Relaxed structures: F-43m AlSb(110) on Fm-3m CsH(100)

3 cells of AlSb(110) on 4 of CsH(100), with [001] along [001]; the film is strained by +2.4% and −3.4% in the plane and −0.2% along its normal. The learned potential PET-MAD placed the film on the substrate, for up to three pairs of terminations. DFT then relaxed up to 6 Å on each side of the interface, with the rest of the substrate held and the rest of the film rigid, and the same atoms of each slab alone.

The interface (33 Al, 24 Cs, 24 H and 33 Sb atoms), relaxed in r2SCAN+rVV10:
114
Lattice="4.4652 4.4652 0 -8.9303 8.9303 0 0 0 56" pbc="T T F"
Cs -2.233 6.696 7.201
Cs 2.232 6.696 7.201
Cs -6.698 11.161 7.201
Cs -2.233 11.161 7.201
H -0.005 4.459 7.266
H 4.46 4.459 7.266
H -4.47 8.924 7.266
H -0.005 8.924 7.266
H 2.224 2.231 10.342
H -2.241 6.696 10.342
H 2.224 6.696 10.342
H -2.241 11.161 10.342
Cs -4.454 4.474 10.355
Cs 0.012 4.474 10.355
Cs -8.919 8.939 10.355
Cs -4.454 8.939 10.355
H 0 0 13.521
Cs -2.233 2.233 13.521
Cs 2.233 2.233 13.521
H -4.465 4.465 13.521
H 0 4.465 13.521
Cs -6.698 6.698 13.521
Cs -2.233 6.698 13.521
H -4.465 8.93 13.521
Cs 0 0 16.679
H -2.233 2.233 16.679
H 2.233 2.233 16.679
Cs -4.465 4.465 16.679
Cs 0 4.465 16.679
H -6.698 6.698 16.679
H -2.233 6.698 16.679
Cs -4.465 8.93 16.679
H 0.016 0.022 19.801
H -4.446 4.488 19.811
Cs -6.693 6.705 19.808
Cs 2.233 2.268 19.883
H -0.016 4.455 19.937
Cs -2.202 6.706 19.891
Cs 2.22 6.693 19.899
H -4.465 8.936 19.934
Cs -4.476 4.537 22.895
Cs -8.867 8.918 22.874
H -2.244 11.155 22.872
H -2.193 6.745 23.022
H 2.188 6.653 23.019
H -6.657 11.198 23.01
Cs -4.465 8.935 23.221
Cs -0.052 4.41 23.497
Sb -6.328 6.987 26.449
Sb -0.355 1.075 26.578
Sb -3.311 4.028 26.573
Al 1.7 6.085 27.411
Al -1.274 9.067 27.363
Al -4.249 12.04 27.363
Al -5.405 7.909 28.829
Al 0.596 1.985 28.907
Al -2.402 4.979 28.904
Sb 0.229 4.615 29.02
Sb -2.757 7.61 28.985
Sb -5.705 10.557 28.986
Sb -0.476 0.918 31.13
Sb -3.466 3.91 31.13
Sb -6.427 6.888 31.112
Al 1.36 5.746 31.172
Al -1.637 8.72 31.158
Al -4.595 11.678 31.158
Al 0.601 2.009 33.319
Sb 0.251 4.636 33.32
Al -2.376 4.986 33.319
Sb -2.726 7.612 33.32
Al -5.353 7.963 33.319
Sb -5.703 10.589 33.32
Sb -0.494 0.915 35.495
Sb -3.47 3.891 35.495
Al 1.345 5.73 35.495
Sb -6.447 6.868 35.495
Al -1.632 8.707 35.495
Al -4.609 11.683 35.495
Al 0.601 2.009 37.671
Sb 0.251 4.636 37.671
Al -2.376 4.986 37.671
Sb -2.726 7.612 37.671
Al -5.353 7.963 37.671
Sb -5.703 10.589 37.671
Sb -0.494 0.915 39.847
Sb -3.47 3.891 39.847
Al 1.345 5.73 39.846
Sb -6.447 6.868 39.847
Al -1.632 8.707 39.846
Al -4.609 11.683 39.846
Al 0.601 2.009 42.022
Sb 0.251 4.636 42.022
Al -2.376 4.986 42.022
Sb -2.726 7.612 42.022
Al -5.353 7.963 42.022
Sb -5.703 10.589 42.022
Sb -0.465 0.931 44.22
Sb -3.442 3.908 44.22
Al 1.364 5.739 44.175
Sb -6.418 6.885 44.22
Al -1.613 8.716 44.175
Al -4.59 11.692 44.175
Sb 0.251 4.616 46.331
Sb -2.726 7.592 46.331
Sb -5.702 10.569 46.331
Al 0.593 1.982 46.469
Al -2.384 4.958 46.469
Al -5.361 7.935 46.469
Al 1.705 6.074 47.959
Al -1.272 9.051 47.959
Al -4.248 12.028 47.959
Sb -0.348 1.042 48.792
Sb -3.325 4.019 48.792
Sb -6.302 6.996 48.792

The strained slab of F-43m AlSb(110) alone (33 Al and 33 Sb atoms), relaxed in r2SCAN+rVV10:
66
Lattice="4.4652 4.4652 0 -8.9303 8.9303 0 0 0 35.84" pbc="T T F"
Sb -0.355 1.05 6.8
Sb -3.332 4.026 6.801
Sb -6.309 7.003 6.801
Al 1.697 6.08 7.631
Al -1.28 9.058 7.632
Al -4.257 12.034 7.632
Al 0.583 1.984 9.124
Al -2.394 4.961 9.125
Al -5.371 7.939 9.125
Sb 0.241 4.617 9.26
Sb -2.737 7.595 9.26
Sb -5.713 10.572 9.26
Sb -0.478 0.933 11.371
Sb -3.455 3.91 11.372
Al 1.353 5.742 11.417
Sb -6.432 6.886 11.372
Al -1.624 8.718 11.417
Al -4.601 11.695 11.417
Al 0.59 2.012 13.568
Sb 0.24 4.639 13.568
Al -2.386 4.989 13.568
Sb -2.737 7.615 13.568
Al -5.363 7.966 13.568
Sb -5.713 10.592 13.568
Sb -0.504 0.918 15.744
Sb -3.481 3.894 15.744
Al 1.335 5.733 15.743
Sb -6.458 6.871 15.744
Al -1.642 8.71 15.743
Al -4.619 11.687 15.743
Al 0.59 2.012 17.919
Sb 0.24 4.639 17.919
Al -2.386 4.989 17.919
Sb -2.737 7.615 17.919
Al -5.363 7.966 17.919
Sb -5.713 10.592 17.919
Sb -0.504 0.918 20.095
Sb -3.481 3.894 20.095
Al 1.335 5.733 20.095
Sb -6.458 6.871 20.095
Al -1.642 8.71 20.095
Al -4.619 11.687 20.095
Al 0.59 2.012 22.27
Sb 0.24 4.639 22.271
Al -2.386 4.989 22.27
Sb -2.737 7.615 22.271
Al -5.363 7.966 22.27
Sb -5.713 10.592 22.271
Al 1.353 5.742 24.424
Al -1.623 8.719 24.424
Al -4.6 11.695 24.424
Sb -0.475 0.934 24.468
Sb -3.452 3.911 24.468
Sb -6.429 6.888 24.468
Sb 0.241 4.619 26.58
Sb -2.736 7.595 26.58
Sb -5.713 10.572 26.58
Al 0.582 1.985 26.718
Al -2.395 4.962 26.718
Al -5.371 7.938 26.718
Al 1.695 6.077 28.208
Al -1.282 9.054 28.208
Al -4.259 12.031 28.208
Sb -0.358 1.045 29.04
Sb -3.335 4.022 29.04
Sb -6.312 6.999 29.04
